Relaxed surfaces of OsAs4 (P21/c)

Miller indices refer to the conventional cell with roughly a = 5.1 Å, b = 5.0 Å, c = 7.5 Å, beta = 99.6°. A slab's termination, or an adsorbate's site, needn't be the most stable one. Unless it was free, the lattice is the bulk crystal's, which may come from another functional.

A (111) slab (24 As and 6 Os atoms), relaxed in RPBE:
30
Lattice="7.2556 0 0 2.6794 8.7638 0 0 0 22.0865" pbc="T T F"
As 3.007 6.515 7.108
As 2.454 0.37 7.326
As 5.014 3.131 7.281
As 7.114 6.202 7.822
As 2.585 4.245 8.007
Os 7.211 3.801 8.06
As 7.594 1.244 8.275
Os 8.635 7.998 8.284
As 4.892 7.021 8.633
As 4.347 1.149 8.723
As 6.53 4.476 10.272
As 3.408 4.327 10.411
As 1.191 1.436 10.632
As 8.578 7.463 10.563
Os 3.619 1.89 11.043
Os 4.959 6.272 11.043
As 6.047 2.344 11.454
As 8.596 5.08 11.523
As 6.509 8.216 11.676
As 3.388 8.068 11.815
As 2.891 2.63 13.363
As 5.026 5.522 13.454
As 6.899 2.535 13.812
Os 8.538 4.546 13.803
Os 2.706 8.742 14.027
As 7.332 8.299 14.08
As 2.804 6.341 14.264
As 2.224 0.648 14.806
As 4.784 3.41 14.761
As 6.911 6.028 14.978

A (111) slab with H added as an adsorbate (24 As, 1 H and 6 Os atoms), relaxed in RPBE with the first 18 atoms held:
31
Lattice="7.2556 0 0 2.6794 8.7638 0 0 0 22.0865" pbc="T T F"
As 3.007 6.515 5.858
As 5.014 3.131 6.031
As 2.454 0.37 6.076
As 7.114 6.202 6.572
Os 7.211 3.801 6.81
As 2.585 4.245 6.757
As 7.594 1.244 7.025
Os 8.635 7.998 7.034
As 4.892 7.021 7.383
As 4.347 1.149 7.473
As 6.53 4.476 9.022
As 3.408 4.327 9.161
As 8.578 7.463 9.313
As 1.191 1.436 9.382
Os 3.619 1.89 9.793
Os 4.959 6.272 9.793
As 6.047 2.344 10.204
As 6.509 8.216 10.426
As 8.577 5.089 10.274
As 3.397 8.065 10.551
As 2.945 2.606 12.142
As 5.064 5.537 12.211
As 6.917 2.534 12.524
Os 8.6 4.526 12.698
As 7.346 8.27 12.833
Os 2.736 8.739 12.766
As 2.82 6.348 13.018
As 4.832 3.409 13.517
As 2.267 0.623 13.553
As 6.912 6.033 13.796
H 1.33 3.777 14.173

A (111) slab with H added as an adsorbate (24 As, 1 H and 6 Os atoms), relaxed in RPBE with the first 18 atoms held:
31
Lattice="7.2556 0 0 2.6794 8.7638 0 0 0 22.0865" pbc="T T F"
As 3.007 6.515 5.858
As 5.014 3.131 6.031
As 2.454 0.37 6.076
As 7.114 6.202 6.572
Os 7.211 3.801 6.81
As 2.585 4.245 6.757
As 7.594 1.244 7.025
Os 8.635 7.998 7.034
As 4.892 7.021 7.383
As 4.347 1.149 7.473
As 6.53 4.476 9.022
As 3.408 4.327 9.161
As 8.578 7.463 9.313
As 1.191 1.436 9.382
Os 3.619 1.89 9.793
Os 4.959 6.272 9.793
As 6.047 2.344 10.204
As 6.509 8.216 10.426
As 8.593 5.071 10.309
As 3.389 8.067 10.581
As 2.926 2.634 12.121
As 5.015 5.53 12.209
As 6.923 2.531 12.525
Os 8.55 4.514 12.56
Os 0.045 0.003 12.758
As 7.357 8.291 12.815
As 2.897 6.328 13.242
As 2.235 0.642 13.534
As 4.832 3.406 13.508
As 6.938 6.016 13.695
H 3.24 6.069 14.725

A (100) slab (24 As and 6 Os atoms), relaxed in r2SCAN+rVV10 with the first 12 atoms held:
30
Lattice="5.0347 0 0 0 7.47 0 0 0 29.3033" pbc="T T F"
As 1.689 1.191 12.164
As 0.828 4.926 12.164
As 3.484 2.555 12.99
As 4.068 6.29 12.99
Os 0 0.878 13.994
Os 2.517 4.613 13.994
As 0.967 2.935 14.997
As 1.551 6.67 14.997
As 3.345 0.564 15.823
As 4.207 4.299 15.823
As 1.689 2.069 17.139
As 0.828 5.804 17.139
As 1.822 7.436 7.358
As 3.664 5.698 7.984
As 3.479 1.682 8.067
Os 5.028 0.026 8.92
Os 2.733 3.744 9.051
As 1.047 2.089 9.971
As 1.531 5.765 10.007
As 4.262 3.414 10.825
As 3.309 7.174 10.872
As 3.475 3.403 17.983
As 4.064 7.163 17.987
Os 0.063 1.747 18.986
Os 2.457 5.431 19.003
As 0.852 3.856 19.833
As 1.59 0.064 20.072
As 3.568 1.414 20.945
As 4.015 5.157 20.862
As 5.02 7.115 21.924

A (100) slab (24 As and 6 Os atoms), relaxed in r2SCAN+rVV10 with the first 12 atoms held:
30
Lattice="5.0347 0 0 0 7.47 0 0 0 29.3033" pbc="T T F"
As 1.689 1.191 12.164
As 0.828 4.926 12.164
As 3.484 2.555 12.99
As 4.068 6.29 12.99
Os 0 0.878 13.994
Os 2.517 4.613 13.994
As 0.967 2.935 14.997
As 1.551 6.67 14.997
As 3.345 0.564 15.823
As 4.207 4.299 15.823
As 1.689 2.069 17.139
As 0.828 5.804 17.139
As 1.896 7.443 7.454
As 3.547 1.745 8.012
As 3.714 5.674 7.974
Os 0.007 0.031 8.898
Os 2.737 3.747 9.048
As 1.053 2.094 9.972
As 1.539 5.762 10.011
As 4.266 3.414 10.823
As 3.311 7.182 10.875
As 3.474 3.402 17.983
As 4.063 7.161 17.986
Os 0.062 1.746 18.99
Os 2.454 5.428 19.008
As 0.856 3.855 19.832
As 1.593 0.066 20.071
As 3.57 1.415 20.945
As 4.018 5.149 20.863
As 5.016 7.112 21.919

A (011) slab (48 As and 12 Os atoms), relaxed in r2SCAN+rVV10:
60
Lattice="9.0083 0 0 1.4556 9.9971 0 0 0 26.3769" pbc="T T F"
As 6.708 3.283 6.852
As 9.008 5.815 7.38
As 4.557 2.434 7.726
As 5.402 7.679 7.796
As 7.872 7.906 7.844
As 8.086 1.649 7.881
As 1.057 3.086 8.365
Os 7.872 4.16 8.934
Os 3.54 4.275 8.933
As 5.624 5.488 9.026
As 1.915 6.099 9.033
As 5.151 0.578 9.231
Os 4.427 9.482 9.196
Os 8.899 9.57 9.152
As 2.169 8.522 9.297
As 1.692 1.468 10.034
As 9.145 5.566 10.648
As 7.261 2.808 10.838
As 8.131 7.81 10.86
As 8.538 0.789 11.01
As 4.071 3.778 11.2
As 5.869 6.575 11.253
As 5.188 1.582 11.423
As 4.844 8.768 11.401
As 1.935 3.047 12.009
As 2.549 8.244 11.99
As 7.431 3.962 12.89
Os 9.701 4.949 12.983
Os 5.178 5.043 13.042
As 8.281 8.911 13.102
As 2.89 6.098 13.162
Os 5.993 9.966 13.222
Os 0.014 0.064 13.28
As 2.284 1.051 13.374
As 7.78 1.966 14.255
As 8.621 6.766 14.274
As 4.527 3.431 14.841
As 6.327 6.241 14.863
As 5.301 8.434 15.011
As 5.644 1.235 15.064
As 1.177 4.224 15.254
As 2.454 2.204 15.426
As 3.04 7.199 15.403
As 2.025 9.443 15.616
As 8.023 3.544 16.23
As 4.564 4.434 17.033
As 9.002 6.488 16.967
Os 2.272 5.439 17.112
Os 6.743 5.527 17.068
As 9.255 8.911 17.231
As 5.547 9.522 17.238
Os 6.175 0.738 17.331
Os 1.843 0.853 17.33
As 8.658 1.926 17.899
As 1.629 3.363 18.383
As 3.299 7.104 18.42
As 5.158 2.578 18.537
As 5.769 7.331 18.468
As 2.163 9.194 18.884
As 3.007 1.73 19.411

A (100) slab (24 As and 6 Os atoms), relaxed in r2SCAN+rVV10 with the first 10 atoms held:
30
Lattice="5.0347 0 0 0 7.47 0 0 0 28.4774" pbc="T T F"
As 3.484 2.555 12.164
As 4.068 6.29 12.164
Os 0 0.878 13.168
Os 2.517 4.613 13.168
As 0.967 2.935 14.171
As 1.551 6.67 14.171
As 3.345 0.564 14.997
As 4.207 4.299 14.997
As 1.689 2.069 16.313
As 0.828 5.804 16.313
As 3.54 1.81 7.295
As 4.012 5.545 7.295
Os 4.733 0.057 8.304
Os 2.819 3.792 8.304
As 1.039 2.094 9.121
As 1.478 5.829 9.121
As 4.318 3.425 10.061
As 3.234 7.16 10.061
As 1.664 1.228 11.318
As 0.853 4.963 11.318
As 3.501 3.405 17.138
As 4.051 7.14 17.138
Os 0.065 1.705 18.167
Os 2.452 5.44 18.167
As 1.063 3.714 19.231
As 1.455 7.449 19.231
As 3.566 1.266 20.023
As 3.986 5.001 20.023
As 2.619 3.251 21.24
As 4.933 6.986 21.24

A (111) slab (32 As and 8 Os atoms), relaxed in r2SCAN+rVV10:
40
Lattice="7.1319 0 0 2.6349 8.6143 0 0 0 24.9894" pbc="T T F"
As 2.946 6.351 7.114
As 2.407 0.33 7.291
As 4.856 3.096 7.316
As 6.96 6.089 7.815
Os 7.082 3.741 8.032
As 2.5 4.156 8.049
As 7.462 1.212 8.203
Os 8.477 7.854 8.224
As 4.782 6.882 8.597
As 4.241 1.121 8.673
As 6.489 4.422 10.255
As 3.282 4.269 10.413
As 1.142 1.34 10.522
As 8.463 7.294 10.477
Os 3.518 1.856 10.966
Os 4.865 6.143 10.976
As 5.994 2.315 11.285
As 6.413 8.049 11.459
As 8.439 5.009 11.6
As 3.288 7.897 11.752
As 2.902 2.573 13.238
As 4.882 5.461 13.39
As 6.908 2.421 13.53
As 7.327 8.155 13.704
Os 0.036 0 14.023
Os 1.324 4.327 14.013
As 2.412 0.515 14.468
As 4.858 3.176 14.512
As 2.907 6.201 14.577
As 6.832 6.048 14.734
As 6.445 0.735 16.316
As 1.407 3.588 16.392
As 3.224 0.644 16.786
Os 4.844 2.616 16.766
As 3.69 6.314 16.94
Os 6.239 6.728 16.957
As 6.361 4.381 17.174
As 1.148 1.525 17.698
As 8.465 7.373 17.673
As 3.244 4.118 17.875

A (10-1) slab (24 As and 6 Os atoms), relaxed in r2SCAN+rVV10 with the first 10 atoms held:
30
Lattice="5.0347 0 0 0 8.2586 0 0 0 27.1095" pbc="T T F"
As 1.551 4.019 11.689
Os 0 5.963 11.899
As 3.484 7.906 12.108
As 0.828 2.038 12.877
As 3.345 4.611 13.17
As 0.967 7.001 13.939
Os 2.517 0.686 14.149
As 4.068 2.629 14.358
As 1.689 5.019 15.127
As 4.207 7.592 15.42
As 1.23 6.429 7.157
Os 4.836 0.043 7.667
As 3.854 2.191 7.773
As 0.764 4.106 8.272
As 3.223 6.871 8.582
As 0.994 1.042 9.496
Os 2.545 3.043 9.599
As 4.081 4.932 9.829
As 1.691 7.272 10.639
As 4.239 1.641 10.965
As 1.58 1.738 16.235
Os 0.033 3.619 16.375
As 3.51 5.563 16.578
As 0.796 8.011 17.399
As 3.474 2.333 17.712
Os 2.486 6.565 18.43
As 0.894 4.662 18.492
As 4.01 0.22 18.92
As 2.461 3.214 19.738
As 3.895 5.24 19.949

A (10-1) slab (48 As and 12 Os atoms), relaxed in r2SCAN+rVV10:
60
Lattice="5.0347 0 0 0 16.5171 0 0 0 28.1717" pbc="T T F"
As 1.171 4.301 7.187
As 2.558 6.364 7.313
As 1.154 1.006 8.084
As 1.157 9.548 8.264
As 4.127 4.925 8.605
Os 2.609 2.97 8.691
Os 2.674 11.363 8.722
As 3.645 13.529 8.869
As 1.553 7.282 9.338
As 1.759 15.375 9.372
As 4.379 1.545 9.617
As 4.239 9.914 9.698
As 1.569 4.043 10.507
As 1.514 12.291 10.602
Os 5 6.036 10.694
Os 5.02 14.26 10.68
As 3.438 7.88 10.858
As 3.504 16.184 10.88
As 0.867 2.001 11.649
As 0.821 10.261 11.723
As 3.354 4.622 11.983
As 3.326 12.88 12.062
As 0.959 7.002 12.736
As 0.989 15.263 12.747
Os 2.547 0.701 12.934
Os 2.525 8.944 12.935
As 4.111 2.64 13.146
As 4.079 10.885 13.205
As 1.694 5.02 13.94
As 1.689 13.283 13.982
As 4.211 7.592 14.231
As 4.207 15.845 14.19
As 1.562 1.727 14.967
As 1.593 9.972 15.026
Os 0.008 3.667 15.236
Os 0.029 11.91 15.238
As 3.476 5.61 15.435
As 3.507 13.866 15.425
As 0.809 16.249 16.11
As 0.837 7.989 16.189
As 3.339 2.35 16.449
As 3.385 10.611 16.523
As 0.921 4.731 17.314
As 0.987 12.945 17.292
Os 2.483 6.576 17.478
Os 2.503 14.869 17.491
As 4.031 0.32 17.57
As 4.086 8.569 17.665
As 1.721 2.698 18.473
As 1.862 11.067 18.555
As 4.071 5.33 18.834
As 4.277 13.754 18.8
As 1.128 15.6 19.303
Os 0.157 1.249 19.45
Os 0.091 9.642 19.481
As 1.61 7.687 19.566
As 3.675 3.064 19.908
As 3.671 11.606 20.088
As 0.041 6.247 20.859
As 3.689 8.311 20.984
